Relaxed structures: Fm-3m Tl2PtCl6(111) on P41212 SiO2(001)

3 cells of Tl2PtCl6(111) on 5 of SiO2(001), with [10-1] along [110]; the film is strained by +2.2% and −1.7% in the plane and +0.0% along its normal. The learned potential PET-MAD placed the film on the substrate, for up to three pairs of terminations. DFT then relaxed up to 6 Å on each side of the interface, with the rest of the substrate held and the rest of the film rigid, and the same atoms of each slab alone.

The interface (72 Cl, 110 O, 12 Pt, 55 Si and 24 Tl atoms), relaxed in r2SCAN+rVV10:
273
Lattice="4.9536 4.9536 0 -14.861 9.9073 0 0 0 53.76" pbc="T T F"
O -1.911 1.301 6.896
O -6.865 6.255 6.896
O -1.911 6.255 6.896
O -11.818 11.208 6.896
O -6.865 11.208 6.896
Si -8.001 5.896 7.822
Si -3.047 5.896 7.822
Si 1.906 5.896 7.822
Si -12.954 10.85 7.822
Si -8.001 10.85 7.822
O -3.693 4.457 8.121
O 1.261 4.457 8.121
O -13.6 9.41 8.121
O -8.646 9.41 8.121
O -3.693 9.41 8.121
O 1.221 1.936 8.893
O -8.686 6.889 8.893
O -3.732 6.889 8.893
O 1.221 6.889 8.893
O -8.686 11.843 8.893
Si -3.45 3.454 9.368
Si 1.504 3.454 9.368
Si -8.403 8.407 9.368
Si -3.45 8.407 9.368
Si -8.403 13.361 9.368
O -1.915 3.633 9.841
O 3.039 3.633 9.841
O -11.822 8.587 9.841
O -6.868 8.587 9.841
O -1.915 8.587 9.841
O -4.394 3.786 10.629
O 0.56 3.786 10.629
O -9.347 8.74 10.629
O -4.394 8.74 10.629
O -9.347 13.693 10.629
Si -5.922 3.989 11.096
Si -0.968 3.989 11.096
Si 3.986 3.989 11.096
Si -10.875 8.943 11.096
Si -5.922 8.943 11.096
O -6.139 5.525 11.539
O -1.185 5.525 11.539
O 3.769 5.525 11.539
O -11.092 10.478 11.539
O -6.139 10.479 11.539
O -1.303 3.046 12.36
O -11.21 7.999 12.36
O -6.256 7.999 12.36
O -1.303 7.999 12.36
O -11.21 12.953 12.36
Si -1.513 1.512 12.81
Si -6.466 6.466 12.81
Si -1.513 6.466 12.81
Si -11.42 11.42 12.81
Si -6.466 11.42 12.81
O -7.999 6.256 13.26
O -3.046 6.256 13.26
O 1.908 6.256 13.26
O -12.953 11.21 13.26
O -7.999 11.21 13.26
O -0.569 1.174 14.074
O -5.523 6.128 14.074
O -0.569 6.128 14.074
O -10.476 11.082 14.074
O -5.523 11.082 14.074
Si 0.964 0.964 14.524
Si -3.989 5.918 14.524
Si 0.964 5.918 14.524
Si -8.943 10.872 14.524
Si -3.989 10.872 14.524
O -3.779 4.385 14.974
O 1.174 4.385 14.974
O -13.687 9.338 14.974
O -8.733 9.338 14.974
O -3.779 9.338 14.974
O 1.302 1.908 15.788
O -8.605 6.862 15.788
O -3.651 6.862 15.788
O 1.302 6.862 15.788
O -8.605 11.815 15.788
Si -3.441 3.441 16.238
Si 1.512 3.441 16.238
Si -8.395 8.395 16.238
Si -3.441 8.395 16.238
Si -8.395 13.348 16.238
O -1.908 3.651 16.688
O 3.046 3.651 16.688
O -11.815 8.605 16.688
O -6.862 8.605 16.688
O -1.908 8.605 16.688
O -4.385 3.779 17.502
O 0.569 3.779 17.502
O -9.338 8.733 17.502
O -4.385 8.733 17.502
O -9.338 13.687 17.502
Si -5.918 3.989 17.952
Si -0.964 3.989 17.952
Si 3.989 3.989 17.952
Si -10.872 8.943 17.952
Si -5.918 8.943 17.952
O -6.128 5.523 18.402
O -1.174 5.523 18.402
O 3.779 5.523 18.402
O -11.082 10.476 18.402
O -6.128 10.476 18.402
O -1.303 3.046 19.216
O -11.21 7.999 19.216
O -6.256 7.999 19.216
O -1.303 7.999 19.216
O -11.21 12.953 19.216
Si -1.513 1.512 19.666
Si -6.466 6.466 19.666
Si -1.513 6.466 19.666
Si -11.42 11.42 19.666
Si -6.466 11.42 19.666
O -8.022 6.2 19.986
O -12.98 11.197 19.989
O -8.008 11.188 20.098
O -3.025 6.229 20.201
O 1.938 6.253 20.218
O -0.538 1.169 20.92
O -5.521 6.068 20.924
O -0.555 6.119 20.92
O -5.512 11.161 20.939
O -10.524 11.178 20.963
Si -13.848 10.831 21.289
Si -8.991 10.863 21.337
Si -3.965 10.879 21.294
Si -3.996 5.941 21.47
Si 0.949 5.936 21.461
O -13.583 9.285 21.681
O -8.987 9.287 21.666
O -3.857 9.35 21.771
O 1.147 4.418 21.979
O -3.682 4.476 22.1
O 1.476 1.86 22.518
O -8.335 6.87 22.459
O -8.583 11.766 22.615
O 1.178 6.92 22.722
O -3.771 6.955 22.697
Si -8.348 8.426 22.872
Si -8.382 13.326 22.993
Si 1.51 3.348 23.133
Si -3.651 8.499 23.126
O -6.882 9.012 23.097
Si -3.615 3.448 23.342
O -11.835 8.581 23.563
O -2.168 8.829 23.688
O 2.932 3.641 23.781
O -1.035 1.065 24.105
O -5.792 11.201 24.116
O -2.208 3.463 24.167
O -9.305 8.5 24.186
O -9.371 13.782 24.16
O 0.38 3.361 24.313
O -4.649 8.877 24.32
Si -10.73 7.804 24.431
Si -6.099 9.613 24.405
O -4.72 3.783 24.479
Si -0.971 2.565 24.613
Si 4.048 4.448 24.633
Si -1.231 8.121 24.777
O -1.396 6.622 25.081
O -6.934 9.38 25.699
O 3.962 4.378 26.194
Cl -11.101 8.069 26.457
Cl -1.799 9.308 26.74
Cl -0.733 2.436 26.779
Tl -1.467 5.588 27.194
Cl -4.285 6.991 27.207
Tl -7.416 7.761 27.247
Cl -8.72 10.651 27.322
Cl 1.564 5.057 27.387
Cl -3.9 3.25 27.538
Cl -4.851 10.264 27.493
Cl -11.896 11.461 27.462
Tl -9.141 13.704 27.489
Pt -2.385 1.833 28.541
Pt -3.465 8.741 28.503
Pt -10.442 10.21 28.754
Cl 4.124 5.378 29.563
Cl -2.074 7.305 29.737
Cl -1.475 3.561 29.856
Cl -7.674 5.501 29.897
Cl -9.037 8.788 29.942
Tl 1.776 2.984 30.031
Cl -5.125 8.298 30.015
Tl -4.583 4.892 30.113
Cl -12.209 9.561 30.136
Tl -6.482 11.344 30.076
Cl 1.135 6.346 30.237
Cl -9.894 11.972 30.194
Tl -1.971 1.966 32.872
Cl 0.515 4.42 32.93
Cl -2.887 5.232 32.937
Cl -6.09 6.072 32.93
Cl -9.491 6.883 32.937
Cl -0.281 7.849 32.932
Tl -3.622 8.571 32.872
Cl -6.886 9.501 32.932
Tl -10.227 10.223 32.872
Cl -13.491 11.152 32.932
Cl -7.741 12.676 32.93
Cl -11.143 13.488 32.937
Pt 1.871 3.082 34.271
Pt -4.734 4.733 34.271
Pt -6.385 11.338 34.271
Cl 0.024 2.584 35.605
Cl -3.383 3.395 35.616
Cl 2.369 4.918 35.612
Cl -4.236 6.569 35.612
Cl -10.841 8.221 35.612
Cl -1.627 9.189 35.605
Cl -5.034 10 35.616
Cl -8.232 10.84 35.605
Cl -11.639 11.651 35.616
Tl -0.893 5.847 35.674
Tl -7.498 7.498 35.674
Tl -9.149 14.103 35.674
Cl -0.586 0.568 38.529
Tl 1.882 3.067 38.471
Cl -1.382 3.997 38.531
Tl -4.723 4.718 38.471
Cl -7.987 5.648 38.531
Cl 0.966 6.333 38.536
Cl -2.237 7.172 38.529
Cl -5.639 7.984 38.536
Cl -8.842 8.824 38.529
Cl -12.243 9.636 38.536
Tl -6.374 11.323 38.471
Cl -9.638 12.253 38.531
Pt -0.881 5.834 39.87
Pt -7.486 7.485 39.87
Pt -9.137 14.09 39.87
Cl 0.47 4.495 41.215
Cl -2.728 5.336 41.204
Cl -6.135 6.147 41.215
Cl -9.333 6.987 41.204
Cl -0.383 7.67 41.211
Cl -6.988 9.322 41.211
Cl -13.593 10.973 41.211
Cl -7.786 12.752 41.215
Cl -10.984 13.592 41.204
Tl -1.994 1.994 41.273
Tl -3.645 8.599 41.273
Tl -10.25 10.25 41.273
Cl -3.351 3.351 44.122
Tl -0.895 5.851 44.088
Tl -7.5 7.503 44.088
Cl -5.002 9.956 44.122
Cl -11.607 11.607 44.122
Tl -9.151 14.107 44.088
Cl -0.18 2.51 44.156
Cl 2.441 5.131 44.158
Cl -4.164 6.783 44.158
Cl -10.769 8.434 44.158
Cl -1.831 9.114 44.156
Cl -8.436 10.766 44.156
Pt -2.023 2.022 45.509
Pt -3.674 8.627 45.509
Pt -10.279 10.278 45.509
Tl 1.81 3.151 46.762
Cl -1.532 3.876 46.833
Tl -4.795 4.803 46.762
Cl -8.137 5.527 46.833
Cl 1.074 6.481 46.827
Cl -5.531 8.132 46.827
Cl -12.136 9.783 46.827
Tl -6.446 11.408 46.762
Cl -9.788 12.132 46.833
Cl -0.687 0.683 46.865
Cl -2.338 7.288 46.865
Cl -8.943 8.939 46.865

The strained slab of Fm-3m Tl2PtCl6(111) alone (72 Cl, 12 Pt and 24 Tl atoms), relaxed in r2SCAN+rVV10:
108
Lattice="4.9536 4.9536 0 -14.861 9.9073 0 0 0 33.6" pbc="T T F"
Cl -0.031 3.896 7.024
Cl -6.638 5.548 7.027
Cl -8.289 12.153 7.025
Cl -3.221 4.736 7.057
Cl -0.874 7.086 7.056
Cl -7.483 8.737 7.058
Cl -14.089 10.39 7.058
Cl -4.873 11.345 7.059
Cl -11.48 12.998 7.058
Tl 2.479 6.341 7.287
Tl -4.126 7.993 7.276
Tl -10.732 9.645 7.279
Pt -1.369 5.233 8.365
Pt -7.974 6.885 8.368
Pt -9.626 13.49 8.366
Cl -1.861 3.388 9.713
Cl 3.902 4.916 9.746
Cl 0.476 5.727 9.713
Cl -2.701 6.566 9.746
Cl -6.129 7.378 9.716
Cl -9.308 8.218 9.748
Cl -12.734 9.028 9.715
Cl -3.512 9.993 9.717
Cl -10.117 11.645 9.716
Tl 1.405 2.459 9.758
Tl -5.199 4.111 9.759
Tl -6.852 10.716 9.759
Tl -1.336 5.206 12.603
Tl -7.941 6.857 12.603
Tl -9.592 13.462 12.603
Cl -0.406 1.942 12.663
Cl -3.835 2.738 12.661
Cl 1.93 4.29 12.668
Cl -4.675 5.942 12.668
Cl -11.28 7.593 12.668
Cl -2.058 8.547 12.663
Cl -5.487 9.343 12.661
Cl -8.662 10.198 12.663
Cl -12.091 10.994 12.661
Pt 1.431 2.443 14.003
Pt -5.174 4.094 14.003
Pt -6.825 10.699 14.003
Cl 0.093 3.794 15.347
Cl -3.338 4.592 15.343
Cl -6.512 5.445 15.347
Cl -0.718 7.201 15.336
Cl -7.323 8.852 15.336
Cl -13.928 10.504 15.336
Cl -4.989 11.197 15.343
Cl -8.163 12.05 15.347
Cl -11.594 12.848 15.343
Tl 2.545 6.284 15.405
Tl -4.06 7.935 15.405
Tl -10.665 9.587 15.405
Tl 1.416 2.454 18.202
Tl -5.188 4.105 18.202
Tl -6.84 10.71 18.202
Cl -1.923 3.189 18.267
Cl 3.87 4.94 18.26
Cl 0.695 5.795 18.262
Cl -2.735 6.591 18.26
Cl -5.91 7.446 18.262
Cl -9.339 8.242 18.26
Cl -12.515 9.098 18.262
Cl -3.574 9.794 18.267
Cl -10.179 11.446 18.267
Pt 2.532 6.296 19.602
Pt -4.073 7.947 19.602
Pt -10.678 9.598 19.602
Cl -0.585 1.84 20.942
Cl -3.76 2.693 20.946
Cl 2.034 4.449 20.935
Cl -4.571 6.1 20.935
Cl -11.176 7.752 20.935
Cl -2.237 8.445 20.942
Cl -5.411 9.298 20.946
Cl -8.842 10.096 20.942
Cl -12.016 10.95 20.946
Tl -1.308 5.183 21.004
Tl -7.913 6.835 21.004
Tl -9.564 13.439 21.004
Tl 2.549 6.282 23.82
Tl -4.056 7.933 23.82
Tl -10.66 9.585 23.82
Cl 0.049 3.826 23.853
Cl -3.124 4.664 23.889
Cl -6.556 5.477 23.853
Cl -0.793 6.997 23.887
Cl -7.397 8.649 23.887
Cl -14.002 10.3 23.887
Cl -4.776 11.269 23.889
Cl -8.207 12.082 23.853
Cl -11.38 12.921 23.889
Pt -1.28 5.154 25.24
Pt -7.885 6.805 25.24
Pt -9.536 13.41 25.24
Tl 1.501 2.382 26.494
Tl -5.104 4.034 26.494
Tl -6.755 10.639 26.494
Cl -1.775 3.297 26.558
Cl 3.986 4.839 26.597
Cl 0.574 5.645 26.564
Cl -2.619 6.49 26.597
Cl -6.031 7.296 26.564
Cl -9.224 8.141 26.597
Cl -12.636 8.948 26.564
Cl -3.426 9.902 26.558
Cl -10.031 11.553 26.558

The interface (72 Cl, 110 O, 12 Pt, 55 Si and 24 Tl atoms), relaxed in r2SCAN+rVV10:
273
Lattice="4.9536 4.9536 0 -14.861 9.9073 0 0 0 53.76" pbc="T T F"
O -0.788 1.311 6.898
O -5.742 6.264 6.898
O -0.788 6.264 6.898
O -10.696 11.218 6.898
O -5.742 11.218 6.898
Si 0.475 0.943 7.642
Si -4.478 5.897 7.642
Si 0.475 5.897 7.642
Si -9.432 10.851 7.642
Si -4.478 10.851 7.642
O -3.851 4.433 7.809
O 1.103 4.433 7.809
O -13.758 9.386 7.809
O -8.805 9.386 7.809
O -3.851 9.386 7.809
O 1.343 1.916 8.578
O -8.564 6.87 8.578
O -3.611 6.87 8.578
O 1.343 6.87 8.578
O -8.564 11.824 8.578
Si -3.424 3.457 9.028
Si 1.529 3.457 9.028
Si -8.378 8.41 9.028
Si -3.424 8.41 9.028
Si -8.378 13.364 9.028
O -1.89 3.668 9.465
O 3.064 3.668 9.465
O -11.797 8.622 9.465
O -6.844 8.622 9.465
O -1.89 8.622 9.465
O -4.367 3.775 10.307
O 0.586 3.775 10.307
O -9.321 8.728 10.307
O -4.367 8.728 10.307
O -9.321 13.682 10.307
Si -5.907 3.99 10.74
Si -0.954 3.99 10.74
Si -10.861 8.944 10.74
Si -5.907 8.944 10.74
Si -10.861 13.897 10.74
O -6.117 5.529 11.179
O -1.163 5.529 11.179
O 3.791 5.529 11.179
O -11.07 10.483 11.179
O -6.117 10.483 11.179
O -1.303 3.046 11.998
O -11.21 7.999 11.998
O -6.256 7.999 11.998
O -1.303 7.999 11.998
O -11.21 12.953 11.998
Si -1.513 1.512 12.448
Si -6.466 6.466 12.448
Si -1.513 6.466 12.448
Si -11.42 11.42 12.448
Si -6.466 11.42 12.448
O -7.999 6.256 12.898
O -3.046 6.256 12.898
O 1.908 6.256 12.898
O -12.953 11.21 12.898
O -7.999 11.21 12.898
O -0.569 1.174 13.712
O -5.523 6.128 13.712
O -0.569 6.128 13.712
O -10.476 11.082 13.712
O -5.523 11.082 13.712
Si 0.964 0.964 14.162
Si -3.989 5.918 14.162
Si 0.964 5.918 14.162
Si -8.943 10.872 14.162
Si -3.989 10.872 14.162
O -3.779 4.385 14.612
O 1.174 4.385 14.612
O -13.687 9.338 14.612
O -8.733 9.338 14.612
O -3.779 9.338 14.612
O 1.302 1.908 15.426
O -8.605 6.862 15.426
O -3.651 6.862 15.426
O 1.302 6.862 15.426
O -8.605 11.815 15.426
Si -3.441 3.441 15.876
Si 1.512 3.441 15.876
Si -8.395 8.395 15.876
Si -3.441 8.395 15.876
Si -8.395 13.348 15.876
O -1.908 3.651 16.326
O 3.046 3.651 16.326
O -11.815 8.605 16.326
O -6.862 8.605 16.326
O -1.908 8.605 16.326
O -4.385 3.779 17.14
O 0.569 3.779 17.14
O -9.338 8.733 17.14
O -4.385 8.733 17.14
O -9.338 13.687 17.14
Si -5.918 3.989 17.59
Si -0.964 3.989 17.59
Si 3.989 3.989 17.59
Si -10.872 8.943 17.59
Si -5.918 8.943 17.59
O -6.128 5.523 18.04
O -1.174 5.523 18.04
O 3.779 5.523 18.04
O -11.082 10.476 18.04
O -6.128 10.476 18.04
O -1.303 3.046 18.854
O -11.21 7.999 18.854
O -6.256 7.999 18.854
O -1.303 7.999 18.854
O -11.21 12.953 18.854
Si -1.513 1.512 19.303
Si -6.466 6.466 19.303
Si -1.513 6.466 19.303
Si -11.42 11.42 19.303
Si -6.466 11.42 19.303
O -8.032 6.248 19.611
O 1.891 6.29 19.682
O -12.959 11.226 19.779
O -7.998 11.218 19.77
O -3.013 6.236 19.883
O -5.553 6 20.536
O -0.595 1.187 20.584
O -0.517 6.121 20.567
O -10.498 11.088 20.567
O -5.507 11.125 20.573
Si -3.952 10.868 20.918
Si 0.944 0.99 21.037
Si 1.034 5.951 20.996
Si -8.971 10.855 21.008
Si -4.043 5.891 21.094
O -3.791 9.319 21.33
O 1.375 4.426 21.438
O -8.806 9.3 21.384
O -13.748 9.362 21.493
O -3.735 4.421 21.689
O -8.344 6.83 22.12
O 1.485 6.88 22.246
O 1.233 1.967 22.299
O -3.986 6.901 22.341
O -8.693 11.789 22.292
Si -8.339 8.365 22.613
Si -3.512 8.411 22.634
Si 1.537 3.484 22.738
Si -8.415 13.326 22.713
Si -3.491 3.4 22.915
O -1.926 8.311 22.881
O -11.806 8.53 23.029
O -6.844 8.828 23.009
O 3 3.494 23.427
O -2.098 3.776 23.692
O 0.493 4.055 23.848
O -5.847 11.183 23.791
O -9.34 8.464 23.868
O -4.392 8.985 23.886
Si -5.879 9.608 24.031
O -9.339 13.692 24.002
O -4.585 3.403 24.086
Si -10.825 7.838 24.14
Si -0.914 4.622 24.336
O -1.095 6.187 24.305
Si -1.18 7.873 24.271
Si 4.045 4.273 24.395
O 3.727 5.733 24.783
O -1.922 8.507 25.474
O -11.334 8.117 25.597
Cl -6.638 9.19 25.897
Cl -0.467 3.978 26.448
Cl -11.202 12.971 26.372
Tl 2.25 6.433 26.574
Tl -3.672 8.302 27.013
Cl -13.662 10.176 27.006
Cl -3.424 4.993 27.068
Tl -10.631 9.484 27.236
Cl -8.291 11.742 27.294
Cl -6.553 5.726 27.397
Cl -9.652 6.551 27.396
Cl -0.859 7.112 27.482
Pt -9.656 13.374 28.206
Pt -1.504 5.108 28.376
Pt -7.88 6.937 28.785
Cl 3.744 4.983 29.193
Cl -2.102 3.089 29.42
Cl -10.586 11.736 29.591
Cl 0.43 5.21 29.672
Tl 1.123 2.167 29.924
Tl -5.157 4.159 29.892
Cl -13.053 8.806 29.853
Cl -2.601 6.264 30.007
Cl -6.01 7.543 30.014
Cl -9.225 8.375 30.036
Tl -6.753 10.713 30.001
Cl -3.44 10.054 30.092
Cl -0.411 1.931 32.81
Cl -3.841 2.727 32.808
Cl 1.925 4.279 32.815
Tl -1.341 5.194 32.75
Cl -4.68 5.93 32.815
Tl -7.946 6.846 32.75
Cl -11.285 7.581 32.815
Cl -2.063 8.536 32.81
Cl -5.492 9.331 32.808
Cl -8.668 10.187 32.81
Cl -12.097 10.983 32.808
Tl -9.597 13.451 32.75
Pt 1.426 2.431 34.15
Pt -5.179 4.082 34.15
Pt -6.831 10.687 34.15
Cl 0.087 3.783 35.494
Cl -3.343 4.581 35.491
Cl -6.517 5.434 35.494
Cl -0.723 7.19 35.483
Cl -7.328 8.841 35.483
Cl -13.933 10.492 35.483
Cl -4.994 11.186 35.491
Cl -8.169 12.039 35.494
Cl -11.599 12.837 35.491
Tl 2.54 6.272 35.553
Tl -4.065 7.924 35.553
Tl -10.67 9.575 35.553
Tl 1.411 2.442 38.349
Tl -5.194 4.094 38.349
Tl -6.845 10.698 38.349
Cl -1.928 3.178 38.414
Cl 3.865 4.928 38.407
Cl 0.689 5.783 38.409
Cl -2.74 6.579 38.407
Cl -5.916 7.435 38.409
Cl -9.345 8.231 38.407
Cl -12.52 9.086 38.409
Cl -3.579 9.783 38.414
Cl -10.184 11.434 38.414
Pt 2.526 6.284 39.749
Pt -4.079 7.935 39.749
Pt -10.683 9.587 39.749
Cl -0.591 1.829 41.09
Cl -3.765 2.682 41.093
Cl 2.029 4.438 41.082
Cl -4.576 6.089 41.082
Cl -11.181 7.74 41.082
Cl -2.242 8.434 41.09
Cl -5.417 9.287 41.093
Cl -8.847 10.085 41.09
Cl -12.022 10.938 41.093
Tl -1.313 5.172 41.151
Tl -7.918 6.823 41.151
Tl -9.569 13.428 41.151
Cl 0.044 3.814 44
Cl -3.13 4.653 44.036
Cl -6.561 5.466 44
Tl 2.544 6.271 43.967
Cl -0.798 6.986 44.035
Tl -4.061 7.922 43.967
Cl -7.403 8.637 44.035
Tl -10.666 9.573 43.967
Cl -14.007 10.288 44.035
Cl -4.781 11.258 44.036
Cl -8.213 12.07 44
Cl -11.386 12.909 44.036
Pt -1.285 5.142 45.387
Pt -7.89 6.793 45.387
Pt -9.541 13.398 45.387
Tl 1.495 2.371 46.641
Tl -5.109 4.022 46.641
Tl -6.761 10.627 46.641
Cl -1.78 3.285 46.706
Cl 3.981 4.827 46.744
Cl 0.569 5.634 46.712
Cl -2.624 6.478 46.744
Cl -6.036 7.285 46.712
Cl -9.229 8.129 46.744
Cl -12.641 8.936 46.712
Cl -3.432 9.89 46.706
Cl -10.036 11.541 46.706
